Relaxed structures from a DFT study of F on O's site in amorphous In-Ga oxide (In:Ga = 1:1)

They can include metastable forms and reference structures, such as a clean host or a free molecule. Learned potentials proposed many of the starting structures, and made any amorphous part.

A periodic cell (FGa36In36O107, charge +1), relaxed in r2SCAN:
180
Lattice="13.2648 0 0 0 13.2648 0 0 0 13.2648" pbc="T T T"
In 3.977 0.313 0.114
In 3.41 3.704 0.071
Ga 9.75 1.665 0.186
O 8.033 4.709 0.168
Ga 6.902 3.202 0.324
O 1.285 3.69 0.413
Ga 6.971 6.101 0.743
O 11.932 8.392 0.842
In 7.449 9.549 0.788
O 7.893 11.937 0.752
In 12.748 2.448 0.863
O 8.037 7.566 0.924
O 8.047 1.997 0.991
O 9.484 9.777 0.991
O 5.229 3.182 1.078
Ga 9.867 11.674 1.299
O 10.604 3.024 1.355
O 3.329 5.374 1.354
In 4.212 10.144 1.419
O 4.681 12.142 1.437
O 10.519 5.708 1.528
O 4.241 8.108 1.536
In 0.61 8.601 1.498
O 2.608 0.972 1.592
In 1.35 12.489 1.575
O 1.986 10.306 1.674
O 9.882 0.353 1.798
In 10.074 7.775 1.839
O 13.062 0.626 1.937
Ga 6.455 12.173 1.96
In 1.467 4.891 2.349
O 6.414 5.645 2.474
O 0.701 6.793 2.492
O 12.91 3.758 2.628
Ga 11.074 4.327 2.595
O 6.609 10.418 2.551
O 11.076 11.487 2.74
O 6.573 0.432 2.913
In 4.838 4.183 2.897
In 8.381 1.409 2.961
O 2.835 3.43 3.094
In 11.455 0.177 3.265
Ga 2.469 1.669 3.252
O 10.701 8.959 3.43
In 4.178 7.609 3.547
O 0.185 9.342 3.605
O 4.159 9.895 3.65
O 1.631 12.234 3.637
O 8.923 7.257 3.769
Ga 7.201 6.58 3.864
Ga 11.895 10.314 3.928
In 2.113 10.211 3.959
O 4.154 5.614 4.24
O 5.82 2.887 4.334
O 10.99 4.453 4.394
O 6.08 7.927 4.351
O 3.523 0.893 4.52
O 8.608 2.899 4.458
In 0.336 7.21 4.521
O 1.036 1.692 4.619
O 11.485 1.807 4.557
O 2.389 7.955 4.626
In 6.083 10.083 4.608
In 5.519 0.801 4.692
O 1.116 5.152 4.684
O 9.162 0.292 4.777
In 12.906 3.43 4.788
Ga 9.581 8.912 4.833
O 12.418 12.11 4.887
Ga 0.688 13.103 4.939
O 7.679 5.405 5.22
In 9.847 5.938 5.282
O 6.201 12.18 5.253
Ga 9.869 1.925 5.432
Ga 7.068 3.696 5.403
Ga 2.831 5.227 5.445
O 11.778 6.928 5.389
O 8.216 10.087 5.361
O 11.294 9.844 5.722
O 2.13 10.128 6.041
In 8.136 12.168 6.047
In 2.659 1.627 6.299
O 9.503 7.884 6.425
O 2.615 3.729 6.523
Ga 2.548 8.302 6.523
O 1.584 13.09 6.571
F 7.535 2.236 6.719
O 3.427 6.525 6.699
O 5.909 9.43 6.706
O 4.658 1.456 6.949
O 12.79 3.791 6.929
O 0.825 7.704 6.917
In 11.683 11.455 6.932
O 5.829 4.25 6.97
In 11.599 8.067 7.095
O 9.822 5.102 7.212
O 12.016 0.228 7.269
O 10.116 2.3 7.283
In 7.8 8.774 7.283
Ga 2.092 11.439 7.265
O 9.724 12.258 7.398
In 5.288 6.216 7.503
O 3.868 11.69 7.699
Ga 1.189 3.792 7.776
Ga 11.104 3.9 7.752
O 7.196 6.831 7.879
Ga 5.052 2.971 7.997
Ga 4.829 10.13 7.955
O 6.98 12.264 7.956
O 3.469 8.862 8.06
O 0.422 11.338 8.129
O 1.518 2.031 8.221
Ga 10.464 0.614 8.266
In 5.207 13.19 8.33
Ga 8.567 5.712 8.501
Ga 0.818 6.825 8.546
O 11.49 9.685 8.527
In 0.212 0.34 8.65
Ga 8.08 2.304 8.572
O 12.27 6.741 8.577
O 1.724 5.225 8.828
O 8.4 10.029 8.771
O 6.302 1.993 9.015
O 8.829 0.769 9.175
Ga 8.34 12.029 9.227
O 8.353 3.977 9.276
O 3.86 3.384 9.396
O 9.572 6.994 9.393
O 11.369 4.138 9.529
O 4.793 6.075 9.574
Ga 9.994 9.859 9.655
O 11.623 0.974 9.779
In 13.262 10.04 9.771
O 5.104 10.137 9.789
Ga 3.291 5.08 9.95
O 1.4 7.986 9.869
O 4.157 0.552 9.951
O 10.056 11.688 10.01
O 1.435 0.165 10.233
In 3.275 9.028 10.164
In 2.45 1.927 10.278
In 11.36 6.122 10.322
O 1.939 10.509 10.556
O 7.519 5.907 10.798
O 0.688 2.998 10.865
O 7.351 11.654 10.901
In 5.492 1.739 10.978
In 11.711 2.73 11.014
Ga 5.821 6.829 11.091
Ga 8.736 7.389 11.073
O 7.04 8.324 11.09
Ga 6.351 10.063 11.136
O 12.825 11.653 11.109
Ga 8.133 4.212 11.223
O 0.023 5.988 11.233
O 12.465 8.764 11.246
O 9.689 9.028 11.26
Ga 1.36 12.035 11.384
O 4.229 7.854 11.483
In 11.07 12.854 11.455
Ga 0.616 7.66 11.587
O 6.681 3.185 11.742
O 2.715 5.033 11.708
O 9.666 3.367 11.934
Ga 0.704 4.453 12.012
O 10.07 6.246 11.972
O 9.136 0.456 12.131
O 3.629 2.039 12.124
Ga 7.586 12.801 12.367
O 5.955 0.408 12.536
O 11.572 1.355 12.661
O 12.129 4.1 12.674
In 11.125 9.606 12.669
O 5.56 6.079 12.82
O 5.802 10.108 12.935
O 2.222 12.425 12.922
O 1.655 7.875 13.041
O 10.995 11.609 13.116
Ga 10.289 4.752 13.157
In 3.578 6.923 13.221

A periodic cell (FGa36In36O107, charge +1), relaxed in HSE06:
180
Lattice="13.2648 0 0 0 13.2648 0 0 0 13.2648" pbc="T T T"
In 3.971 0.302 0.105
In 3.395 3.708 0.073
Ga 9.75 1.678 0.187
O 8.017 4.721 0.171
Ga 6.91 3.21 0.336
O 1.272 3.686 0.399
In 12.75 2.455 0.845
Ga 6.97 6.109 0.766
In 7.446 9.545 0.825
O 7.893 11.937 0.76
O 11.914 8.402 0.868
O 8.064 2.02 1.016
O 8.03 7.573 0.993
O 9.476 9.779 0.985
O 5.23 3.221 1.071
O 10.633 3.018 1.348
O 3.299 5.382 1.319
Ga 9.889 11.669 1.284
O 4.689 12.118 1.403
O 10.524 5.711 1.513
In 0.599 8.589 1.503
In 4.199 10.141 1.459
O 2.644 0.933 1.618
O 4.21 8.117 1.568
In 1.367 12.483 1.583
O 1.978 10.298 1.685
O 9.886 0.342 1.802
O 13.085 0.631 1.899
In 10.07 7.778 1.864
Ga 6.45 12.164 1.951
In 1.467 4.897 2.337
O 6.416 5.642 2.495
O 0.696 6.791 2.501
O 12.92 3.762 2.618
Ga 11.086 4.331 2.576
O 6.601 10.422 2.568
O 11.144 11.495 2.688
O 6.57 0.42 2.906
In 4.844 4.177 2.901
In 8.382 1.375 2.964
O 2.84 3.427 3.036
In 11.494 0.181 3.218
Ga 2.473 1.677 3.252
O 10.653 9.009 3.43
In 4.18 7.611 3.57
O 0.178 9.335 3.608
O 1.628 12.214 3.638
O 4.153 9.897 3.673
O 8.937 7.248 3.798
Ga 7.21 6.577 3.88
Ga 11.895 10.319 3.919
In 2.102 10.197 3.97
O 4.123 5.609 4.208
O 5.821 2.876 4.337
O 8.607 2.864 4.449
O 11.003 4.469 4.371
O 6.082 7.928 4.351
O 3.527 0.924 4.531
O 11.476 1.797 4.518
In 0.344 7.197 4.523
O 1.035 1.687 4.602
O 2.388 7.952 4.634
In 6.081 10.085 4.623
In 5.513 0.787 4.67
O 1.119 5.148 4.677
O 9.13 0.276 4.787
In 12.901 3.42 4.766
Ga 9.579 8.922 4.859
O 12.415 12.127 4.877
Ga 0.697 13.099 4.934
O 7.697 5.384 5.212
In 9.869 5.939 5.281
O 6.206 12.187 5.254
Ga 9.872 1.893 5.415
Ga 7.083 3.681 5.39
Ga 2.829 5.229 5.444
O 11.78 6.962 5.385
O 8.208 10.087 5.379
O 11.303 9.857 5.723
O 2.151 10.12 6.046
In 8.128 12.162 6.065
In 2.656 1.624 6.309
O 9.511 7.895 6.443
O 2.601 3.721 6.506
Ga 2.55 8.293 6.532
O 1.602 13.085 6.55
F 7.557 2.279 6.747
O 3.457 6.524 6.681
O 5.92 9.451 6.724
O 12.792 3.79 6.901
O 0.837 7.689 6.923
In 11.686 11.465 6.92
O 4.641 1.446 6.974
O 5.809 4.242 6.971
In 11.604 8.084 7.096
O 10.154 2.277 7.25
O 9.835 5.083 7.192
O 12.034 0.207 7.3
In 7.796 8.766 7.294
Ga 2.096 11.441 7.259
O 9.733 12.267 7.385
In 5.286 6.186 7.533
Ga 11.11 3.871 7.727
O 3.866 11.677 7.725
Ga 1.184 3.786 7.76
O 7.194 6.815 7.857
Ga 5.045 2.962 8.003
Ga 4.821 10.116 7.973
O 6.977 12.295 7.971
O 3.47 8.847 8.074
O 0.438 11.336 8.127
O 1.5 2.029 8.215
Ga 10.462 0.614 8.259
In 5.189 13.184 8.34
Ga 8.571 5.693 8.462
O 11.498 9.701 8.529
Ga 8.058 2.309 8.605
Ga 0.812 6.832 8.558
O 12.264 6.78 8.59
In 0.203 0.335 8.69
O 1.713 5.224 8.812
O 8.408 10.036 8.755
O 6.291 2.009 9.037
O 8.831 0.779 9.166
Ga 8.324 12.036 9.24
O 8.356 3.984 9.281
O 3.837 3.387 9.38
O 9.563 6.952 9.377
O 11.382 4.118 9.504
O 4.783 6.067 9.587
Ga 9.996 9.88 9.644
O 11.613 0.984 9.78
O 5.092 10.127 9.807
In 13.255 10.079 9.783
Ga 3.275 5.077 9.943
O 1.401 7.98 9.881
O 4.177 0.57 9.961
O 10.036 11.701 10.014
O 1.496 0.159 10.202
In 3.261 9.033 10.172
In 2.458 1.938 10.275
In 11.349 6.084 10.293
O 1.925 10.499 10.588
O 7.501 5.91 10.822
O 0.685 2.986 10.862
O 7.343 11.649 10.912
In 5.495 1.74 10.999
In 11.711 2.729 11.008
Ga 8.731 7.378 11.036
O 12.836 11.738 11.05
Ga 5.812 6.839 11.107
O 7.04 8.324 11.067
Ga 8.127 4.226 11.238
O 0 5.998 11.234
O 9.715 8.999 11.224
Ga 6.345 10.055 11.151
O 12.51 8.84 11.291
Ga 1.372 12.053 11.376
O 4.204 7.845 11.48
In 11.056 12.864 11.453
Ga 0.609 7.667 11.587
O 2.694 5.005 11.691
O 6.697 3.168 11.754
O 9.664 3.386 11.939
O 10.073 6.24 11.94
Ga 0.707 4.454 11.991
O 9.128 0.458 12.148
O 3.631 2.042 12.133
Ga 7.583 12.794 12.377
O 5.949 0.401 12.54
O 11.563 1.363 12.651
O 12.129 4.099 12.651
In 11.097 9.575 12.676
O 5.561 6.132 12.847
O 2.209 12.439 12.925
O 5.823 10.074 12.951
Ga 10.313 4.77 13.136
O 1.636 7.857 13.054
O 10.98 11.582 13.075
In 3.577 6.951 13.239

A periodic cell (Ga36In36O108), relaxed in r2SCAN:
180
Lattice="13.2648 0 0 0 13.2648 0 0 0 13.2648" pbc="T T T"
In 3.961 0.306 0.105
In 3.397 3.698 0.1
Ga 9.741 1.624 0.173
Ga 6.926 3.242 0.297
O 8.075 4.716 0.318
O 1.268 3.682 0.428
Ga 6.983 6.118 0.789
In 7.452 9.572 0.8
O 7.881 11.945 0.754
O 8.005 1.935 0.889
In 12.71 2.446 0.874
O 8.043 7.59 0.935
O 11.928 8.402 0.854
O 9.49 9.794 0.988
O 5.252 3.224 1.065
O 10.542 3.043 1.322
Ga 9.888 11.684 1.294
O 3.306 5.378 1.366
In 4.202 10.146 1.425
O 4.68 12.137 1.416
O 10.513 5.717 1.541
O 4.235 8.113 1.545
In 0.607 8.598 1.51
O 2.592 0.963 1.595
In 1.302 12.505 1.589
O 1.974 10.31 1.682
O 9.883 0.354 1.762
In 10.07 7.775 1.849
O 13.007 0.628 1.976
Ga 6.446 12.187 1.972
In 1.445 4.877 2.368
O 6.367 5.71 2.509
O 0.687 6.789 2.5
O 12.877 3.737 2.628
Ga 11.029 4.312 2.597
O 6.602 10.43 2.561
O 11.065 11.512 2.757
O 6.55 0.451 2.914
In 8.361 1.427 2.882
In 4.848 4.188 2.908
O 2.841 3.418 3.065
In 11.371 0.204 3.349
Ga 2.48 1.66 3.259
O 10.68 8.978 3.431
In 4.184 7.606 3.555
O 0.173 9.349 3.613
O 1.625 12.237 3.644
O 4.155 9.898 3.652
O 8.901 7.274 3.79
Ga 7.187 6.572 3.924
Ga 11.885 10.325 3.935
In 2.106 10.211 3.96
O 8.687 2.982 4.216
O 4.13 5.615 4.24
O 5.839 2.919 4.316
O 11.032 4.518 4.386
O 6.069 7.931 4.402
O 3.546 0.906 4.524
In 0.336 7.201 4.531
O 1.029 1.688 4.622
O 11.399 1.835 4.625
O 2.384 7.959 4.627
In 6.073 10.101 4.621
O 9.167 0.286 4.693
In 5.556 0.86 4.741
O 1.116 5.14 4.683
In 12.861 3.403 4.799
Ga 9.569 8.931 4.845
O 12.405 12.11 4.906
Ga 0.673 13.102 4.942
O 7.698 5.374 5.245
O 6.19 12.2 5.248
In 9.852 5.955 5.269
Ga 7.158 3.619 5.404
O 11.775 6.965 5.398
O 8.205 10.107 5.367
Ga 9.682 1.966 5.458
Ga 2.826 5.23 5.458
O 11.277 9.851 5.727
O 2.149 10.131 6.039
In 8.128 12.219 6.022
In 2.647 1.623 6.295
O 9.492 7.899 6.437
O 7.739 2.19 6.496
O 2.629 3.729 6.535
Ga 2.551 8.305 6.529
O 1.58 13.084 6.568
O 3.425 6.536 6.707
O 5.892 9.451 6.715
O 12.825 3.836 6.932
O 0.831 7.703 6.928
In 11.661 11.451 6.949
O 4.636 1.462 6.95
O 5.791 4.26 6.98
In 11.581 8.068 7.116
O 9.882 5.137 7.196
O 12.034 0.197 7.303
O 10.235 2.318 7.28
In 7.784 8.798 7.282
Ga 2.097 11.439 7.267
O 9.711 12.29 7.373
In 5.288 6.204 7.517
O 3.864 11.706 7.721
Ga 1.208 3.793 7.787
Ga 11.138 3.911 7.751
O 7.196 6.845 7.871
O 6.966 12.258 7.949
Ga 5.032 2.982 7.995
Ga 4.822 10.148 7.971
O 3.456 8.881 8.074
O 0.443 11.317 8.141
O 1.516 2.027 8.23
Ga 10.472 0.657 8.259
Ga 8.034 2.282 8.321
In 5.212 13.214 8.332
Ga 8.583 5.716 8.434
O 11.483 9.697 8.533
Ga 0.822 6.826 8.557
O 12.273 6.776 8.616
In 0.216 0.327 8.682
O 1.733 5.229 8.844
O 8.393 10.046 8.767
O 6.293 1.989 8.984
O 8.814 0.808 9.124
O 8.313 3.96 9.142
Ga 8.347 12.081 9.204
O 3.854 3.385 9.418
O 9.568 6.964 9.398
O 11.374 4.162 9.534
O 4.798 6.071 9.593
Ga 9.978 9.878 9.654
O 11.626 0.99 9.791
In 0.007 10.025 9.772
O 5.107 10.126 9.802
O 1.41 7.979 9.885
O 4.156 0.56 9.959
Ga 3.292 5.08 9.977
O 10.057 11.707 9.986
O 1.454 0.158 10.248
In 3.287 9.018 10.181
In 2.45 1.933 10.292
In 11.358 6.124 10.355
O 1.941 10.487 10.599
O 7.528 5.871 10.829
O 0.684 2.998 10.874
O 7.365 11.65 10.892
In 5.499 1.753 10.965
In 11.686 2.746 11.018
Ga 8.125 4.131 11.027
Ga 5.834 6.806 11.111
Ga 8.737 7.366 11.074
O 7.048 8.303 11.076
Ga 6.376 10.054 11.129
O 12.824 11.662 11.077
O 9.687 9.026 11.247
O 0.024 5.987 11.257
O 12.475 8.765 11.258
Ga 1.356 12.024 11.393
In 11.07 12.852 11.442
O 4.236 7.835 11.497
Ga 0.624 7.658 11.603
O 6.671 3.225 11.718
O 2.717 5.034 11.732
O 9.626 3.404 11.873
Ga 0.676 4.441 12.036
O 10.074 6.286 12.008
O 9.136 0.433 12.1
O 3.63 2.043 12.137
Ga 7.574 12.8 12.363
O 5.936 0.395 12.506
O 11.551 1.354 12.658
O 12.098 4.091 12.675
In 11.113 9.592 12.669
O 5.584 6.085 12.851
O 5.814 10.096 12.924
O 2.19 12.428 12.94
O 1.661 7.88 13.056
O 11.016 11.603 13.106
Ga 10.167 4.755 13.179
In 3.583 6.913 13.235

A periodic cell (FGa36In36O107, charge -1), relaxed in r2SCAN:
180
Lattice="13.2648 0 0 0 13.2648 0 0 0 13.2648" pbc="T T T"
Ga 9.773 1.492 0.132
Ga 6.971 3.295 0.334
O 8.1 4.798 0.261
O 1.223 3.748 0.432
In 3.275 3.255 0.587
O 7.679 11.903 0.655
In 12.734 2.535 0.813
Ga 7.025 6.212 0.77
In 7.496 9.702 0.793
O 8.124 2.017 0.877
O 11.912 8.326 0.887
O 9.566 9.875 0.926
O 8.089 7.69 0.966
O 5.361 3.19 1.167
Ga 10.314 11.56 1.281
O 3.343 5.287 1.364
In 4.214 10.105 1.417
O 4.633 12.127 1.412
O 9.884 0.099 1.514
O 2.72 1.026 1.483
O 4.044 8.073 1.538
In 0.628 8.61 1.516
In 1.291 12.543 1.516
O 10.48 5.609 1.583
O 13.106 0.735 1.728
O 1.931 10.395 1.683
O 10.647 2.589 1.79
In 10.095 7.81 1.917
Ga 6.408 12.212 1.965
In 1.497 4.902 2.429
O 6.448 5.742 2.487
O 0.719 6.795 2.496
Ga 11.067 4.214 2.624
O 6.552 10.435 2.558
O 11.631 11.612 2.606
O 12.932 3.789 2.65
In 8.51 1.47 2.818
O 2.95 3.293 2.823
O 6.689 0.458 2.908
In 4.897 4.273 2.91
In 11.434 0.432 3.005
Ga 2.639 1.509 3.262
O 10.536 9.286 3.376
In 4.126 7.65 3.555
O 0.208 9.303 3.609
O 4.078 9.915 3.629
O 1.526 12.52 3.605
O 9.006 7.261 3.761
Ga 7.244 6.666 3.871
In 2.037 10.447 3.924
Ga 11.98 10.378 3.982
O 9.679 0.422 4.219
O 4.125 5.642 4.255
O 6.064 7.968 4.327
O 5.664 2.983 4.434
O 10.963 4.237 4.439
O 3.714 0.77 4.523
O 8.371 2.752 4.547
In 0.379 7.21 4.524
O 1.385 1.905 4.637
In 6.028 10.103 4.621
In 5.707 0.841 4.721
O 12.245 1.301 4.695
O 1.182 5.128 4.69
O 2.385 7.925 4.672
In 12.976 3.311 4.781
Ga 9.607 8.994 4.904
Ga 0.404 0.079 4.954
O 12.696 11.74 5.123
O 7.701 5.445 5.19
In 9.89 5.861 5.23
O 11.772 6.896 5.292
O 6.107 12.113 5.253
Ga 6.958 3.801 5.423
O 8.174 10.101 5.448
Ga 2.863 5.261 5.528
Ga 9.153 1.482 5.672
O 11.244 9.722 5.755
O 2.232 10.202 5.963
In 8.016 12.28 6.165
In 2.747 1.614 6.257
O 9.471 7.817 6.41
Ga 2.53 8.382 6.507
O 1.501 13.195 6.539
O 2.689 3.751 6.594
O 5.817 9.358 6.739
O 3.384 6.587 6.769
F 7.471 2.589 6.88
O 12.791 3.741 6.908
O 0.793 7.771 6.905
O 4.675 1.514 7.041
O 5.706 4.381 6.984
In 11.716 11.362 6.963
In 11.568 7.997 7.059
O 9.85 5.05 7.168
In 7.77 8.792 7.248
Ga 2.065 11.535 7.155
O 11.988 0.147 7.331
O 10.021 2.191 7.321
O 9.731 12.124 7.443
In 5.252 6.339 7.561
Ga 11.075 3.765 7.687
O 3.818 11.772 7.723
Ga 1.194 3.769 7.756
O 7.201 6.838 7.873
Ga 5.039 3.058 8.035
Ga 4.794 10.212 7.96
O 3.397 8.954 8.066
O 0.482 11.283 8.104
O 6.83 12.123 8.058
Ga 10.421 0.509 8.288
O 1.522 2.049 8.28
Ga 8.59 5.705 8.395
In 5.163 13.243 8.426
O 12.279 6.704 8.532
Ga 0.828 6.816 8.491
O 11.506 9.628 8.525
In 0.206 0.324 8.66
Ga 8.097 2.289 8.651
O 1.697 5.212 8.823
O 8.376 9.971 8.79
O 6.292 2.067 9.078
O 8.743 0.678 9.16
O 8.362 4.006 9.261
Ga 8.263 11.95 9.268
O 9.571 6.953 9.353
O 3.884 3.425 9.501
O 11.356 4.106 9.469
O 4.77 6.118 9.613
Ga 10.004 9.856 9.61
In 0.036 9.985 9.713
O 11.57 0.998 9.786
O 5.036 10.15 9.809
O 1.402 7.924 9.858
Ga 3.254 5.128 9.988
O 9.996 11.656 10.033
O 4.151 0.595 10.065
O 1.508 0.153 10.178
In 3.262 8.995 10.169
In 2.416 1.966 10.315
In 11.341 6.085 10.258
O 1.897 10.415 10.675
O 7.507 5.94 10.84
O 12.824 11.739 10.825
O 7.285 11.606 10.916
In 5.421 1.916 11.018
In 11.67 2.766 11.017
O 0.635 2.984 10.96
Ga 8.709 7.413 11.002
O 7.014 8.34 11.034
Ga 8.132 4.247 11.148
Ga 5.803 6.863 11.134
O 12.49 8.736 11.209
O 9.675 9.019 11.21
Ga 6.275 10.042 11.161
O 13.197 5.957 11.272
Ga 1.325 12.024 11.31
In 11.076 12.819 11.405
O 4.192 7.844 11.525
Ga 0.619 7.609 11.575
O 2.619 5.161 11.701
O 6.701 3.281 11.769
O 9.65 3.471 11.904
O 9.112 0.394 12.025
Ga 0.787 4.495 12.015
O 10.095 6.364 11.952
O 3.573 2.07 12.182
Ga 7.53 12.803 12.331
O 5.934 0.477 12.469
O 11.521 1.366 12.617
In 11.129 9.46 12.618
O 12.015 4.111 12.772
O 5.614 6.166 12.875
O 2.149 12.43 12.864
O 5.738 9.997 12.952
O 11.313 11.485 13.004
Ga 10.219 4.897 13.107
O 1.613 7.84 13.052
In 3.976 0.172 13.21
In 3.528 6.785 13.205

A periodic cell (FGa36In36O107, charge -1), relaxed in HSE06:
180
Lattice="13.2648 0 0 0 13.2648 0 0 0 13.2648" pbc="T T T"
In 3.949 0.248 0.024
Ga 9.785 1.45 0.172
Ga 7.006 3.305 0.302
In 3.355 3.612 0.292
O 8.105 4.817 0.253
O 1.235 3.749 0.415
O 7.69 11.885 0.652
In 12.763 2.501 0.803
Ga 7.023 6.213 0.781
In 7.482 9.688 0.822
O 8.152 2.051 0.903
O 11.889 8.335 0.909
O 9.547 9.855 0.95
O 8.08 7.688 1.009
O 5.355 3.313 1.062
O 3.304 5.436 1.327
Ga 10.302 11.539 1.289
O 4.678 12.145 1.404
O 9.882 0.079 1.528
In 0.601 8.601 1.537
In 4.221 10.162 1.5
O 2.678 0.897 1.563
O 10.496 5.602 1.558
O 4.124 8.142 1.593
In 1.314 12.512 1.565
O 13.084 0.678 1.679
O 1.942 10.355 1.721
O 10.68 2.578 1.767
In 10.083 7.811 1.941
Ga 6.441 12.219 1.961
In 1.498 4.903 2.391
O 6.455 5.735 2.498
O 0.699 6.785 2.502
O 12.955 3.77 2.625
Ga 11.099 4.207 2.584
O 6.551 10.451 2.575
O 11.608 11.586 2.616
O 2.992 3.349 2.661
In 8.533 1.491 2.833
O 6.724 0.463 2.903
In 4.908 4.263 2.88
In 11.457 0.406 2.996
Ga 2.671 1.625 3.218
O 10.522 9.271 3.411
In 4.147 7.655 3.593
O 0.186 9.279 3.626
O 1.476 12.404 3.647
O 4.087 9.925 3.69
O 9.02 7.227 3.771
Ga 7.252 6.654 3.883
In 2.027 10.377 3.964
Ga 11.969 10.366 4
O 9.734 0.485 4.194
O 4.108 5.629 4.211
O 6.084 7.969 4.336
O 5.679 2.975 4.392
O 10.997 4.253 4.396
O 3.714 0.834 4.482
In 0.382 7.182 4.529
O 1.425 1.963 4.59
O 8.368 2.74 4.561
In 6.046 10.114 4.639
In 5.694 0.827 4.673
O 12.317 1.275 4.659
O 1.197 5.124 4.663
O 2.384 7.939 4.668
In 12.992 3.295 4.755
Ga 0.412 0.022 4.948
Ga 9.607 9.001 4.943
O 12.631 11.733 5.146
O 7.71 5.425 5.192
In 9.916 5.849 5.211
O 11.785 6.897 5.322
O 6.108 12.129 5.252
Ga 6.959 3.786 5.406
Ga 2.872 5.247 5.508
O 8.174 10.105 5.47
Ga 9.124 1.441 5.676
O 11.236 9.708 5.793
O 2.196 10.172 6.007
In 2.734 1.617 6.223
In 7.993 12.306 6.21
O 9.463 7.812 6.428
Ga 2.533 8.354 6.522
O 1.517 13.191 6.507
O 2.674 3.747 6.586
O 3.43 6.575 6.725
O 5.837 9.4 6.746
F 7.451 2.58 6.876
O 12.794 3.734 6.884
O 0.819 7.716 6.917
O 4.639 1.491 7.045
O 5.681 4.349 6.972
In 11.694 11.365 6.983
O 9.873 5.043 7.141
In 11.558 7.995 7.077
Ga 2.045 11.538 7.161
O 10.018 2.181 7.314
In 7.762 8.79 7.257
O 11.989 0.14 7.364
O 9.728 12.119 7.48
In 5.249 6.284 7.587
Ga 11.08 3.742 7.664
O 3.8 11.742 7.737
Ga 1.189 3.76 7.751
O 7.189 6.825 7.851
Ga 5.025 3.026 8.031
Ga 4.782 10.19 7.972
O 3.428 8.899 8.076
O 0.471 11.31 8.125
O 6.821 12.152 8.079
Ga 10.411 0.512 8.293
O 1.498 2.042 8.279
Ga 8.597 5.699 8.339
In 5.126 13.225 8.415
Ga 0.826 6.817 8.525
O 11.507 9.64 8.549
Ga 8.077 2.282 8.638
O 12.278 6.746 8.568
In 0.184 0.333 8.703
O 1.696 5.205 8.83
O 8.374 9.974 8.785
O 6.281 2.065 9.079
O 8.739 0.69 9.17
O 8.345 4.012 9.216
O 9.562 6.91 9.342
Ga 8.256 11.959 9.281
O 11.372 4.089 9.446
O 3.861 3.406 9.474
O 4.766 6.08 9.627
Ga 9.993 9.87 9.614
O 11.551 0.993 9.799
In 0.005 10.046 9.751
O 5.024 10.151 9.82
O 1.412 7.917 9.885
Ga 3.249 5.092 9.995
O 4.152 0.605 10.051
O 9.976 11.655 10.066
O 1.518 0.16 10.184
In 11.333 6.048 10.247
In 3.24 9.025 10.165
In 2.416 1.967 10.307
O 1.882 10.436 10.666
O 0.618 2.968 10.948
O 7.495 5.938 10.859
O 7.269 11.607 10.92
O 12.837 11.791 10.86
In 5.438 1.871 11.022
In 11.648 2.756 11.011
Ga 8.705 7.4 10.974
O 7.006 8.334 11.001
Ga 8.127 4.246 11.096
Ga 5.798 6.862 11.131
O 9.682 8.994 11.192
Ga 6.269 10.036 11.17
O 13.202 5.971 11.276
O 12.517 8.795 11.254
Ga 1.349 12.047 11.338
In 11.06 12.818 11.422
O 4.17 7.838 11.484
Ga 0.61 7.63 11.585
O 6.73 3.247 11.74
O 2.653 5.026 11.727
O 9.658 3.531 11.85
O 10.113 6.378 11.932
O 9.094 0.396 12.049
Ga 0.723 4.471 12.015
O 3.587 2.091 12.181
Ga 7.515 12.794 12.339
O 5.917 0.47 12.495
O 11.504 1.366 12.61
In 11.094 9.436 12.63
O 12.027 4.087 12.756
O 5.605 6.22 12.889
O 2.174 12.417 12.893
O 5.755 9.967 12.961
O 11.256 11.456 12.99
Ga 10.212 4.91 13.084
O 1.602 7.869 13.066
In 3.563 6.962 13.247
